Relaxed point defects in TiTaN2 (P4/mmm)

Each is one defect in a periodic cell, named by the atoms that it adds and removes. Nearby atoms may have rearranged, and its site needn't be the most stable one. Unless it was free, the lattice is the bulk crystal's, which may come from another functional.

One interstitial H atom (HN20Ta10Ti10), relaxed in r2SCAN with the lattice free:
41
Lattice="-12.2574 6.1851 0 18.3861 -9.2776 4.3036 21.4454 -3.1023 0" pbc="T T T"
N 16.864 -1.54 0.009
Ti 3.029 0.005 0.01
Ti 6.115 0.019 0.015
Ti 9.236 0.01 0.018
Ti 12.214 -0.03 0.018
Ti 15.334 -0.039 0.015
N -1.512 1.525 0.038
N 4.585 1.52 0.009
N 10.731 1.547 0.01
N 1.516 1.557 0.038
Ti -3.025 3.078 0.01
N -1.539 4.618 0.01
N -7.778 4.627 0.068
N -4.475 4.64 0.068
N 21.436 -3.285 2.092
N 6.13 -2.958 2.141
N 12.271 -2.92 2.092
N 6.131 -0.145 2.141
N 24.552 -6.291 2.16
N 21.412 -6.099 2.16
Ta 13.68 -4.651 2.175
Ta 16.952 -4.666 2.158
Ta 19.788 -4.676 2.152
Ta 23.054 -4.694 2.167
Ta 10.839 -4.637 2.175
N 9.234 -3.19 2.165
N 15.316 -3.208 2.164
N 18.391 -2.997 2.164
Ta 7.766 -1.571 2.185
Ta 4.495 -1.532 2.185
Ta 10.653 -1.51 2.167
Ta 13.919 -1.529 2.152
Ta 16.755 -1.539 2.158
N 3.028 0.087 2.165
H 12.26 -4.644 3.277
N 32.185 -10.821 4.3
N 26.037 -7.755 4.3
Ti 18.392 -6.165 4.269
Ti 21.474 -6.19 4.299
Ti 24.49 -6.2 4.299
Ti 27.573 -6.225 4.269

One N vacancy (N35Ta18Ti18), relaxed in r2SCAN:
71
Lattice="-3.0609 -3.0609 8.6195 6.1218 -6.1218 4.3097 3.0609 9.1827 0" pbc="T T T"
Ti -0.004 0.004 0.096
N 3.113 -0.004 2.147
Ta 4.659 4.565 2.143
N 3.045 -2.985 2.161
Ta 1.426 -1.412 2.155
Ta 1.437 1.433 2.155
Ta 4.568 1.609 2.165
N 3.005 3.056 2.177
Ta 1.53 4.591 2.155
N 3.086 6.094 2.174
Ti 0.004 -0.004 4.213
N 4.597 -4.579 4.297
Ti 3.061 -3.061 4.31
Ti 6.131 -3.007 4.277
N 1.525 -1.543 4.322
N 4.572 -1.536 4.322
Ti 3.067 -0.015 4.317
Ti 6.123 -0.048 4.29
N 1.553 1.535 4.321
N 4.591 1.53 4.31
N 7.63 1.526 4.299
Ti 0.018 3.043 4.288
Ti 3.06 3.109 4.329
Ti 6.116 3.075 4.302
N 1.495 4.594 4.302
N 4.61 4.597 4.298
Ti 3.052 6.068 4.342
N 6.097 -3.033 6.446
N -0.01 -0.003 6.437
N 6.178 0.005 6.443
Ta 1.606 4.617 6.45
Ta 4.695 -4.71 6.464
N 3.077 -3.137 6.458
N 0.03 -2.966 6.473
Ta -1.53 -1.53 6.465
Ta 1.611 -1.491 6.472
Ta 4.524 -1.504 6.477
N 3.028 0.064 6.471
Ta 4.614 1.452 6.455
Ta 1.489 1.565 6.47
Ta 7.745 1.628 6.464
N 3.079 3.006 6.477
N 0 3.061 6.465
N 6.07 3.065 6.473
Ta 4.505 4.615 6.453
Ti 3.092 -6.08 8.645
N 1.53 -4.591 8.619
N 4.594 -4.568 8.636
Ti -0.031 -3.103 8.594
Ti 3.059 -3.025 8.606
N -1.522 -1.514 8.615
N 1.513 -1.539 8.628
N 4.599 -1.537 8.616
Ti 0.034 0.002 8.64
Ti 3.061 0 8.619
Ti 6.088 -0.002 8.599
N -1.495 1.528 8.628
N 1.523 1.537 8.623
N 4.609 1.539 8.611
N 7.644 1.514 8.624
Ti 3.062 3.025 8.633
Ti -0.018 3.079 8.641
N 1.528 4.568 8.603
N 3.031 -6.217 10.766
Ta 1.617 -4.615 10.786
Ta 4.516 -4.617 10.789
N 3.043 -3.006 10.762
Ta 4.633 -1.565 10.769
N 3.093 -0.064 10.768
N 6.132 0.003 10.802
Ta 4.511 1.491 10.767
